Crystal record: Ta2PtAl3 (R-3m)

Ta2PtAl3 was built from Ta2CoAl3 (R-3m; itself a constructed crystal) by replacing Co by Pt.

How was it computed?
Our DFT code relaxed the cell in r2SCAN, with our DFT code's soft PAW datasets, plane waves to 500 eV, Gaussian smearing of 0.1 eV. A copy was also relaxed with PBEsol (our DFT code).

Computing times, on virtual CPUs of a shared AMD EPYC server
Method | k-points | One run
r2SCAN (our DFT code) | 9×9×9 | 43 s on 1 CPU
PBEsol (our DFT code) | 9×9×9 | 32 s on 1 CPU
mBEEF (VASP) | 9×9×9 | not given
r2SCAN+SOC (our DFT code) | 9×9×9 | 1.7 min on 4 CPUs
HSE06 (VASP) | 8×8×8 | not given
One run is the wall time to compute the 6-atom cell from scratch, at fixed geometry with those k-points, plus any analysis of its bands, orbitals and charges, which differs between methods. HSE06 (VASP) takes its exact exchange from every second k-point along each axis.

The plasma energy is the unscreened one, from the bands' slopes on the Fermi surface, which was sampled on a fine grid of its own, and not on the k-mesh. It is not the plasmon's energy, which is shifted by transitions between bands. Among metals that have been measured, Drude fits to optical data mostly come within 10% of such values for simple and noble metals. They are up to about 40% lower for transition metals and their compounds, and lower still for strongly correlated ones. The mean over directions is a root mean square. Spin-orbit coupling can matter with Pt and Ta: in tests on metals with 5d elements, it lowered the plasma energy by 5% typically and 17% at most. The resistivity is only the part that phonons cause in a perfect, ordered crystal, by the Boltzmann equation with harmonic phonons and no thermal expansion. In tests, half of 74 compounds measured 1.1 to 2 times r2SCAN's value, or 1.2 to 2.1 times PBEsol's, in part from their defects. A quarter measured more, carbides often several times as much, and a few about a third less than was computed. Spin-orbit coupling is left out, and can matter with Pt or Ta: in tests with Ta, W, Re, Ir and Pt, leaving it out put the resistivity 4 to 36% low. The mean over directions is the inverse of the mean conductivity, and is near a polycrystal's value.

Where are the atoms?
data_Ta2PtAl3
_symmetry_space_group_name_H-M 'R-3m'
_symmetry_Int_Tables_number 166
_cell_length_a 5.148
_cell_length_b 5.148
_cell_length_c 12.109
_cell_angle_alpha 90
_cell_angle_beta 90
_cell_angle_gamma 120
loop_
_atom_site_label
_atom_site_fract_x
_atom_site_fract_y
_atom_site_fract_z
Al1 0 0.5 0.5
Pt1 0 0 0
Ta1 0 0 0.3794

What is known of its stability?
At 0 K, r2SCAN finds no imaginary vibration in a supercell of 162 atoms.

What does the calculation predict?
Formation energy (eV/atom): r2SCAN gives −0.675, PBEsol gives −0.596
Volume per atom (Å³): r2SCAN gives 15.44, PBEsol gives 15.30
Resistivity from phonons at 300 K (mean over directions), in μΩ cm: r2SCAN gives 18.5, PBEsol gives 19.6
Drude plasma energy (mean over directions), in eV: r2SCAN gives 4.00, PBEsol gives 3.91

It has no band gap in r2SCAN, and the states at the Fermi level are mainly Ta d. It has none in HSE06 either. The force field EAM disagrees on the volume per atom, giving 16.88 Å³.